Relaxed structures from a DFT study of an adatom of N on free-standing monolayer InSe

They can include metastable forms and reference structures, such as a clean host or a free molecule. Learned potentials proposed many of the starting structures, and made any amorphous part.

A slab (In72NSe72, charge -1), relaxed in HSE06:
145
Lattice="24.2335 0 0 -12.1167 20.9868 0 0 0 21" pbc="T T F"
Se 2.022 19.814 7.449
Se 8.049 2.33 7.498
Se 12.097 2.337 7.455
Se 16.142 2.339 7.453
Se 20.188 2.336 7.493
Se -2.017 5.824 7.484
Se 2.013 5.786 7.545
Se 6.045 5.807 7.516
Se 10.079 5.833 7.477
Se 14.117 5.842 7.453
Se 18.163 5.839 7.453
Se -4.033 9.331 7.451
Se 0.012 9.306 7.492
Se 4.045 9.31 7.498
Se 8.077 9.327 7.496
Se 12.105 9.343 7.478
Se 16.141 9.344 7.457
Se -6.05 12.831 7.461
Se -2.004 12.817 7.471
Se 2.038 12.815 7.482
Se 6.077 12.829 7.499
Se 10.11 12.848 7.518
Se 14.124 12.852 7.5
Se -8.081 16.345 7.539
Se -4.033 16.32 7.492
Se 0.016 16.314 7.471
Se 4.064 16.323 7.491
Se 8.113 16.35 7.545
Se -6.075 19.812 7.535
Se -2.017 19.812 7.459
Se 6.067 19.821 7.484
Se 4.007 2.301 7.58
Se 12.128 16.366 7.584
Se -0.013 2.26 7.669
Se -10.137 19.843 7.726
Se 10.155 19.867 7.671
In 12.119 -0.001 8.701
In 16.152 0.005 8.708
In 10.079 3.496 8.727
In 14.121 3.505 8.702
In 18.162 3.506 8.717
In 8.063 6.991 8.748
In 12.102 7.004 8.72
In 16.142 7.007 8.702
In 20.188 6.998 8.709
In -6.057 10.495 8.702
In -2.014 10.482 8.722
In 2.027 10.483 8.743
In 6.059 10.493 8.748
In 10.094 10.508 8.749
In 14.129 10.512 8.728
In -8.065 13.995 8.739
In -4.029 13.981 8.727
In 0.014 13.983 8.726
In 4.052 13.991 8.743
In -2.005 17.486 8.726
In 2.033 17.491 8.722
In -4.033 20.975 8.736
In 20.172 0.02 8.788
In 6.032 3.476 8.792
In 22.185 3.509 8.789
In -0.006 6.976 8.767
In 4.03 6.979 8.77
In 8.088 14.007 8.771
In 12.122 14.024 8.794
In -6.045 17.483 8.785
In 6.072 17.504 8.766
In 2.004 3.473 8.864
In -10.078 17.475 8.909
In 10.111 17.514 8.866
In -8.054 20.977 8.902
In 0.001 0.001 9.122
In 12.135 0.001 11.497
In 16.121 0.01 11.505
In 10.078 3.497 11.525
In 14.113 3.51 11.499
In 18.141 3.518 11.514
In 8.061 6.986 11.547
In 12.101 7.005 11.518
In 16.134 7.01 11.5
In 20.168 7.023 11.506
In -6.051 10.481 11.499
In -2.012 10.479 11.522
In 2.028 10.485 11.541
In 6.059 10.493 11.547
In 10.095 10.51 11.547
In 14.128 10.511 11.527
In -8.027 13.944 11.532
In -4.009 13.96 11.526
In 0.021 13.979 11.525
In 4.05 13.988 11.541
In -1.977 17.48 11.526
In 2.036 17.49 11.521
In -3.967 20.968 11.529
In 20.1 0.024 11.577
In 6.011 3.452 11.591
In 22.146 3.571 11.578
In -0.012 6.986 11.568
In 4.031 6.984 11.568
In 8.083 14.003 11.569
In 12.13 14.051 11.593
In -5.983 17.448 11.586
In 6.06 17.505 11.568
In 1.968 3.468 11.664
In -9.955 17.468 11.72
In 10.095 17.547 11.666
In -7.982 20.869 11.712
In 24.16 0.049 11.97
Se 8.089 2.314 12.793
Se 12.11 2.332 12.758
Se 16.117 2.345 12.758
Se 20.118 2.376 12.809
Se 6.056 5.818 12.812
Se 10.096 5.829 12.782
Se 14.122 5.838 12.76
Se -2.082 5.914 12.816
Se 2.015 5.858 12.838
Se 18.145 5.857 12.758
Se -4.046 9.339 12.772
Se 0.003 9.336 12.792
Se 4.045 9.33 12.804
Se 8.079 9.325 12.795
Se 12.117 9.329 12.783
Se 16.152 9.334 12.759
Se -6.011 12.774 12.784
Se -1.988 12.804 12.778
Se 2.032 12.818 12.789
Se 6.058 12.818 12.805
Se 10.104 12.83 12.813
Se 14.157 12.825 12.795
Se -3.949 16.272 12.798
Se 0.035 16.307 12.778
Se 4.033 16.316 12.792
Se 8.049 16.312 12.84
Se -1.947 19.807 12.783
Se 2.01 19.822 12.771
Se 5.957 19.833 12.815
Se 4.021 2.3 12.878
Se -0.134 2.547 12.94
Se -7.918 16.185 12.868
Se 12.131 16.348 12.881
Se -5.851 19.755 12.866
Se 9.848 19.83 12.936
Se -9.586 19.529 13.332
N -11.086 20.401 13.551

A slab (In72NSe72, charge +1, net moment 2 μB), relaxed in r2SCAN+rVV10:
145
Lattice="24.0428 0 0 -12.0214 20.8217 0 0 0 21" pbc="T T F"
Se -0.019 2.346 7.673
Se 4.001 2.315 7.716
Se 8.003 2.32 7.693
Se 12.006 2.318 7.67
Se 16.008 2.321 7.656
Se 20.013 2.327 7.66
Se -2.012 5.808 7.659
Se 2.003 5.778 7.702
Se 6.006 5.778 7.705
Se 10.006 5.789 7.687
Se 14.008 5.794 7.668
Se 18.016 5.799 7.656
Se 4.012 9.249 7.693
Se -4.006 9.266 7.66
Se 0.007 9.252 7.683
Se 8.012 9.255 7.699
Se 12.011 9.262 7.686
Se 16.017 9.266 7.67
Se -6 12.724 7.667
Se -1.993 12.721 7.678
Se 2.013 12.719 7.683
Se 6.017 12.723 7.693
Se 10.02 12.731 7.704
Se 14.014 12.732 7.692
Se -7.997 16.191 7.698
Se -3.993 16.187 7.684
Se 0.009 16.188 7.678
Se 4.013 16.19 7.682
Se 8.019 16.198 7.7
Se 12.016 16.199 7.712
Se -5.998 19.653 7.697
Se -1.998 19.657 7.667
Se 1.995 19.659 7.66
Se 5.986 19.661 7.658
Se 9.981 19.666 7.673
Se -10.045 19.681 7.77
In 4.031 0.001 8.938
In 8.046 0.006 8.947
In 12.027 0.005 8.94
In 16.008 0.01 8.934
In 19.984 0.019 8.934
In 23.964 0.046 8.925
In 14.011 3.481 8.941
In 18.001 3.489 8.932
In 21.998 3.507 8.934
In 16.013 6.948 8.941
In 20.017 6.955 8.934
In 18.031 10.405 8.94
In 16.04 13.851 8.947
In 14.034 17.33 8.936
In 1.985 3.477 8.975
In 6.016 3.478 8.987
In 10.018 3.479 8.961
In -0.011 6.945 8.96
In 4.006 6.945 8.977
In 8.012 6.944 8.975
In 12.013 6.946 8.959
In -2.002 10.406 8.952
In 2.008 10.41 8.964
In 6.009 10.412 8.974
In 10.014 10.411 8.974
In 14.017 10.406 8.96
In -3.994 13.866 8.954
In 0.011 13.875 8.957
In 4.01 13.879 8.964
In 8.01 13.88 8.976
In 12.017 13.873 8.985
In -5.981 17.335 8.964
In -1.984 17.348 8.954
In 2.01 17.353 8.952
In 6.002 17.359 8.959
In 10.003 17.364 8.973
In 8.127 0.011 11.731
In 12.047 0.007 11.726
In 15.994 0.014 11.719
In 19.918 0.028 11.72
In 4.299 0.068 11.711
In 23.684 0.209 11.688
In 10.022 3.483 11.748
In 14.009 3.484 11.727
In 17.988 3.496 11.717
In 21.955 3.561 11.72
In -0.009 6.943 11.746
In 12.013 6.946 11.746
In 16.009 6.948 11.727
In 20.007 6.965 11.719
In -1.996 10.4 11.738
In 2.01 10.409 11.75
In 14.016 10.4 11.747
In 18.039 10.386 11.726
In 16.076 13.78 11.731
In -3.977 13.851 11.74
In 0.019 13.871 11.742
In 4.013 13.877 11.749
In 14.109 17.06 11.709
In -5.935 17.307 11.745
In -1.963 17.341 11.74
In 2.018 17.351 11.738
In 6.004 17.359 11.746
In 1.972 3.464 11.758
In 6.02 3.482 11.777
In 4.004 6.942 11.761
In 8.013 6.943 11.762
In 6.009 10.412 11.76
In 10.014 10.41 11.761
In 8.011 13.883 11.76
In 12.015 13.866 11.775
In 10.007 17.381 11.756
N -10.832 20.145 12.904
Se 3.988 2.289 13.049
Se 8.024 2.305 13.03
Se 12.02 2.313 13.012
Se 16.007 2.322 13.002
Se 19.991 2.34 12.994
Se -0.097 2.425 13.043
Se -2.041 5.833 13.023
Se 1.996 5.773 13.026
Se 6.005 5.783 13.047
Se 10.016 5.786 13.033
Se 14.017 5.789 13.014
Se 18.014 5.799 13.002
Se 0.005 9.25 13.022
Se -4.007 9.257 13.016
Se 4.007 9.251 13.036
Se 8.012 9.255 13.038
Se 12.019 9.255 13.032
Se 16.028 9.257 13.012
Se -5.972 12.685 13.028
Se -1.981 12.709 13.02
Se 2.014 12.719 13.028
Se 6.013 12.726 13.036
Se 10.015 12.729 13.046
Se 14.037 12.721 13.029
Se -7.908 16.087 13.048
Se -3.954 16.164 13.027
Se 0.025 16.184 13.02
Se 4.014 16.193 13.022
Se 8.02 16.207 13.025
Se 12.031 16.221 13.05
Se -5.862 19.626 13.048
Se -1.949 19.652 13.028
Se 2.003 19.664 13.016
Se 5.951 19.673 13.023
Se 9.877 19.692 13.041
Se -9.399 19.302 13.344

A slab (In72NSe72, charge +1, net moment 2 μB), relaxed in rev-vdW-DF2:
145
Lattice="24.2958 0 0 -12.1479 21.0408 0 0 0 21" pbc="T T F"
Se 16.181 2.344 7.649
Se 18.209 5.856 7.65
Se -4.047 9.358 7.65
Se 2.02 19.867 7.648
Se 8.088 2.347 7.676
Se 12.136 2.343 7.655
Se 20.227 2.349 7.663
Se -0.019 2.353 7.713
Se 4.04 2.353 7.707
Se 2.021 5.836 7.7
Se 6.068 5.842 7.691
Se -2.031 5.86 7.66
Se 10.112 5.851 7.671
Se 14.158 5.854 7.655
Se 0.007 9.345 7.674
Se 4.052 9.345 7.682
Se 8.095 9.353 7.684
Se 12.137 9.358 7.671
Se 16.187 9.36 7.656
Se -6.063 12.855 7.651
Se -2.013 12.852 7.662
Se 2.035 12.852 7.67
Se 6.081 12.858 7.682
Se 10.123 12.864 7.691
Se 14.16 12.863 7.677
Se -8.077 16.356 7.675
Se -4.034 16.356 7.666
Se 0.011 16.358 7.662
Se 4.058 16.362 7.673
Se 8.105 16.372 7.698
Se 12.13 16.365 7.705
Se -6.055 19.858 7.675
Se -2.016 19.865 7.651
Se 6.058 19.87 7.659
Se 10.102 19.881 7.71
Se -10.154 19.89 7.76
In 4.08 0.006 8.917
In 8.134 0.009 8.944
In 12.156 0.005 8.94
In 16.179 0.009 8.941
In 14.161 3.517 8.943
In 18.193 3.524 8.944
In 16.183 7.019 8.944
In 20.229 7.025 8.943
In 18.221 10.511 8.942
In 16.208 13.993 8.944
In 14.183 17.505 8.915
In 20.194 0.024 8.963
In 24.236 0.034 8.991
In 2.009 3.519 9.003
In 6.085 3.52 8.99
In 10.127 3.517 8.959
In 22.223 3.542 8.965
In -0.012 7.017 8.974
In 4.048 7.019 8.983
In 8.098 7.018 8.974
In 12.141 7.018 8.958
In -2.023 10.514 8.954
In 2.027 10.519 8.968
In 6.072 10.521 8.975
In 10.119 10.519 8.975
In 14.166 10.512 8.96
In -4.036 14.011 8.952
In 0.011 14.021 8.956
In 4.052 14.025 8.967
In 8.093 14.026 8.982
In 12.142 14.011 8.99
In -6.042 17.516 8.961
In -2.004 17.531 8.951
In 2.031 17.536 8.953
In 6.065 17.543 8.971
In 10.105 17.542 9
In 8.209 0.013 11.75
In 12.172 0.008 11.747
In 16.162 0.014 11.748
In 4.351 0.086 11.715
In 20.217 7.039 11.75
In 18.227 10.497 11.748
In 14.248 17.229 11.713
In 20.129 0.031 11.767
In 23.975 0.186 11.792
In 1.993 3.505 11.807
In 6.089 3.524 11.801
In 10.131 3.52 11.767
In 14.158 3.52 11.751
In 18.179 3.532 11.752
In 22.186 3.594 11.77
In -0.011 7.017 11.782
In 4.045 7.018 11.789
In 8.099 7.018 11.782
In 12.14 7.018 11.766
In 16.178 7.02 11.752
In -2.019 10.511 11.762
In 2.029 10.519 11.775
In 6.072 10.522 11.782
In 10.119 10.518 11.783
In 14.165 10.507 11.768
In 16.24 13.926 11.75
In -4.022 13.999 11.759
In 0.016 14.018 11.763
In 4.053 14.024 11.774
In 8.093 14.028 11.788
In 12.14 14.005 11.801
In -6 17.492 11.764
In -1.986 17.525 11.758
In 2.036 17.534 11.76
In 6.065 17.541 11.779
In 10.108 17.56 11.804
Se 12.146 2.338 13.048
Se 16.172 2.346 13.045
Se 18.202 5.862 13.045
Se 16.196 9.353 13.049
Se 4.042 2.318 13.092
Se 8.113 2.33 13.065
Se 20.196 2.367 13.055
Se -0.097 2.462 13.111
Se 2.019 5.844 13.078
Se 6.072 5.848 13.085
Se 10.123 5.847 13.067
Se -2.065 5.9 13.074
Se 14.163 5.85 13.051
Se -4.052 9.358 13.056
Se 0.003 9.353 13.064
Se 4.049 9.352 13.075
Se 8.096 9.353 13.075
Se 12.145 9.351 13.067
Se -6.038 12.822 13.062
Se -2.006 12.846 13.056
Se 2.032 12.855 13.065
Se 6.073 12.859 13.075
Se 10.119 12.859 13.085
Se 14.186 12.851 13.066
Se -7.998 16.262 13.078
Se -3.999 16.337 13.06
Se 0.021 16.355 13.055
Se 4.05 16.362 13.063
Se 8.095 16.371 13.077
Se 12.162 16.381 13.091
Se -5.932 19.837 13.078
Se -1.973 19.86 13.061
Se 2.019 19.871 13.054
Se 6.007 19.879 13.071
Se 9.967 19.892 13.108
N -10.979 20.368 13.115
Se -9.497 19.51 13.352

A slab (In72NSe72, net moment 1 μB), relaxed in rev-vdW-DF2:
145
Lattice="24.2958 0 0 -12.1479 21.0408 0 0 0 21" pbc="T T F"
Se 4.063 2.346 7.506
Se 8.111 2.344 7.492
Se 12.161 2.342 7.494
Se 16.211 2.342 7.51
Se -2.02 5.823 7.538
Se 2.025 5.844 7.507
Se 14.184 5.849 7.51
Se 18.229 5.833 7.531
Se 6.085 5.853 7.492
Se 10.138 5.853 7.494
Se -4.054 9.341 7.519
Se -0.009 9.338 7.515
Se 4.046 9.353 7.489
Se 8.109 9.361 7.496
Se 12.157 9.36 7.511
Se 16.196 9.352 7.523
Se 2.011 12.85 7.5
Se -6.086 12.86 7.52
Se -2.038 12.851 7.509
Se 6.065 12.858 7.49
Se 10.134 12.869 7.513
Se 14.165 12.873 7.534
Se -8.117 16.381 7.542
Se -4.066 16.364 7.516
Se -0.014 16.357 7.499
Se 4.036 16.357 7.502
Se 8.087 16.37 7.526
Se -6.072 19.871 7.506
Se -2.024 19.868 7.488
Se 2.019 19.864 7.488
Se 6.07 19.857 7.517
Se 0.013 2.295 7.621
Se 20.263 2.333 7.557
Se 12.15 16.385 7.568
Se -10.152 19.904 7.624
Se 10.168 19.901 7.595
In 4.081 0.023 8.82
In 8.106 0.005 8.781
In 12.145 0.001 8.777
In 16.182 -0.001 8.781
In 2.058 3.52 8.822
In 6.091 3.517 8.787
In 10.135 3.513 8.781
In 14.18 3.509 8.795
In 18.226 3.5 8.829
In -4.044 7.007 8.818
In 0.005 7.004 8.815
In 4.057 7.017 8.782
In 8.11 7.02 8.782
In 12.157 7.019 8.795
In 16.204 7.013 8.812
In -6.074 10.521 8.809
In -2.03 10.514 8.804
In 2.021 10.511 8.79
In 6.073 10.517 8.778
In 10.129 10.526 8.797
In 14.175 10.528 8.813
In -8.101 14.036 8.82
In -4.057 14.026 8.804
In -0.012 14.02 8.792
In 4.037 14.015 8.787
In 8.09 14.012 8.786
In 12.143 14.035 8.835
In -6.079 17.544 8.817
In -2.034 17.536 8.79
In 2.008 17.529 8.786
In 6.047 17.521 8.81
In 10.105 17.543 8.816
In 8.089 21.026 8.811
In -2.012 3.504 8.863
In -10.118 17.548 8.87
In 0 0.001 9.005
In 4.137 0.028 11.619
In 8.13 0.008 11.587
In 12.139 0.002 11.583
In 16.139 -0.001 11.584
In 6.105 3.525 11.594
In 10.141 3.517 11.587
In 14.183 3.51 11.602
In 18.245 3.479 11.637
In 2.09 3.562 11.621
In -4.044 7.008 11.624
In 0.007 7.006 11.624
In 4.07 7.033 11.588
In 8.116 7.023 11.588
In 12.159 7.02 11.602
In 16.208 7.008 11.619
In -6.074 10.52 11.616
In -2.031 10.514 11.61
In 2.019 10.509 11.597
In 6.07 10.509 11.584
In 10.131 10.527 11.604
In 14.173 10.533 11.62
In -8.1 14.035 11.626
In -4.057 14.024 11.611
In -0.016 14.018 11.598
In 4.025 14.003 11.594
In 8.067 13.973 11.589
In 12.135 14.061 11.642
In -6.076 17.544 11.626
In -2.037 17.535 11.597
In 1.993 17.526 11.593
In 6.007 17.497 11.615
In 10.008 17.477 11.629
In 8.002 20.962 11.622
In -1.992 3.495 11.666
In -10.114 17.572 11.673
In 0.11 0.059 11.837
Se 8.126 2.346 12.878
Se 12.156 2.336 12.879
Se 16.194 2.322 12.898
Se 20.268 2.273 12.913
Se 4.102 2.367 12.909
Se 14.176 5.843 12.898
Se 18.23 5.828 12.91
Se -2.024 5.853 12.925
Se 2.064 5.894 12.91
Se 6.095 5.864 12.879
Se 10.134 5.851 12.884
Se -4.053 9.349 12.906
Se -0.003 9.352 12.897
Se 4.054 9.359 12.887
Se 8.101 9.358 12.88
Se 12.148 9.354 12.899
Se 16.197 9.351 12.904
Se 2.005 12.844 12.887
Se 6.045 12.831 12.889
Se -6.076 12.855 12.908
Se -2.033 12.853 12.897
Se 10.108 12.861 12.902
Se 14.163 12.873 12.913
Se 3.992 16.332 12.898
Se 8.002 16.28 12.916
Se -8.089 16.361 12.928
Se -4.049 16.362 12.898
Se -0.021 16.355 12.887
Se 12.105 16.415 12.921
Se 5.956 19.833 12.913
Se -6.005 19.882 12.911
Se -2.012 19.872 12.886
Se 1.991 19.862 12.886
Se 0.09 2.479 12.975
Se -9.945 19.883 12.976
Se 9.568 19.555 13.39
N 11.137 20.405 13.512

A slab (In72NSe72, charge -1), relaxed in rev-vdW-DF2:
145
Lattice="24.2958 0 0 -12.1479 21.0408 0 0 0 21" pbc="T T F"
Se 8.07 2.338 7.437
Se 12.128 2.344 7.397
Se 16.184 2.345 7.394
Se 20.24 2.341 7.429
Se -2.02 5.835 7.423
Se 10.105 5.849 7.419
Se 14.153 5.856 7.394
Se 18.209 5.853 7.394
Se 0.011 9.33 7.434
Se 4.054 9.335 7.44
Se -4.043 9.353 7.392
Se 8.097 9.352 7.438
Se 12.135 9.366 7.421
Se 16.182 9.367 7.398
Se -2.009 12.849 7.413
Se 2.042 12.848 7.425
Se -6.065 12.86 7.401
Se 6.091 12.863 7.442
Se 14.158 12.884 7.439
Se -4.041 16.36 7.431
Se 0.016 16.356 7.413
Se 4.074 16.366 7.435
Se -2.02 19.863 7.399
Se 2.029 19.866 7.391
Se 6.086 19.872 7.425
Se 4.017 2.318 7.504
Se 2.017 5.803 7.483
Se 6.061 5.826 7.456
Se 10.133 12.879 7.46
Se -8.093 16.381 7.461
Se 8.131 16.392 7.485
Se 12.15 16.402 7.507
Se -6.083 19.858 7.458
Se -0.01 2.254 7.62
Se -10.159 19.893 7.647
Se 10.192 19.921 7.622
In 12.151 -0.001 8.678
In 16.196 0.004 8.684
In 10.104 3.504 8.703
In 14.157 3.513 8.679
In 18.21 3.514 8.692
In -0.008 6.994 8.743
In 4.039 6.999 8.745
In 8.084 7.01 8.726
In 12.134 7.022 8.698
In 16.184 7.024 8.68
In 20.242 7.013 8.683
In -6.073 10.52 8.679
In -2.021 10.509 8.7
In 2.03 10.511 8.72
In 6.073 10.52 8.726
In 10.119 10.533 8.728
In 14.165 10.538 8.706
In -8.086 14.031 8.709
In -4.04 14.016 8.703
In 0.013 14.02 8.705
In 4.061 14.027 8.722
In 8.106 14.043 8.749
In -2.01 17.531 8.703
In 2.037 17.537 8.7
In 6.087 17.55 8.745
In -4.045 21.027 8.706
In 20.227 0.022 8.764
In 2.014 3.484 8.834
In 6.045 3.487 8.763
In 22.242 3.514 8.762
In 12.151 14.061 8.766
In -6.06 17.527 8.752
In 10.138 17.554 8.837
In -10.102 17.511 8.863
In -8.065 21.034 8.861
In -12.12 21.026 9.104
In 12.163 0 11.482
In 16.162 0.009 11.488
In 10.102 3.505 11.509
In 14.148 3.519 11.484
In 18.188 3.527 11.497
In 8.081 7.005 11.532
In 12.131 7.023 11.504
In 16.174 7.029 11.484
In 20.22 7.042 11.487
In -6.068 10.509 11.483
In -2.019 10.507 11.506
In 2.032 10.513 11.526
In 6.074 10.52 11.532
In 10.12 10.537 11.533
In 14.163 10.54 11.511
In -8.051 13.984 11.511
In -4.023 13.997 11.51
In 0.019 14.016 11.51
In 4.06 14.024 11.527
In -1.984 17.526 11.509
In 2.04 17.536 11.506
In -3.985 21.021 11.507
In 20.151 0.024 11.56
In 1.98 3.483 11.642
In 6.023 3.459 11.571
In 22.2 3.581 11.558
In -0.014 7.004 11.551
In 4.041 7.004 11.551
In 8.103 14.039 11.554
In 12.161 14.091 11.573
In -6.002 17.493 11.562
In 6.076 17.55 11.554
In 10.121 17.583 11.644
In -9.987 17.528 11.691
In -8.019 20.919 11.689
In 24.215 0.052 11.964
Se 8.105 2.318 12.81
Se 12.139 2.338 12.778
Se 16.159 2.351 12.776
Se 20.171 2.382 12.831
Se 6.071 5.831 12.829
Se 10.121 5.843 12.803
Se -2.089 5.928 12.834
Se 14.159 5.852 12.781
Se 18.192 5.871 12.776
Se 8.099 9.349 12.816
Se -4.058 9.362 12.792
Se 0.001 9.36 12.812
Se 4.054 9.354 12.824
Se 12.148 9.353 12.804
Se 16.193 9.359 12.779
Se -6.032 12.809 12.802
Se -1.996 12.837 12.799
Se 2.035 12.852 12.811
Se 6.073 12.851 12.826
Se 10.132 12.864 12.832
Se 14.193 12.862 12.813
Se -3.963 16.316 12.814
Se 0.033 16.351 12.798
Se 4.043 16.36 12.814
Se -1.958 19.861 12.801
Se 2.014 19.874 12.792
Se 5.973 19.886 12.836
Se 4.029 2.311 12.898
Se 2.02 5.875 12.858
Se -7.942 16.232 12.881
Se 8.07 16.354 12.862
Se 12.158 16.391 12.901
Se -5.874 19.804 12.882
Se -0.131 2.556 12.955
Se 9.877 19.876 12.955
Se -9.625 19.586 13.385
N -11.131 20.476 13.609
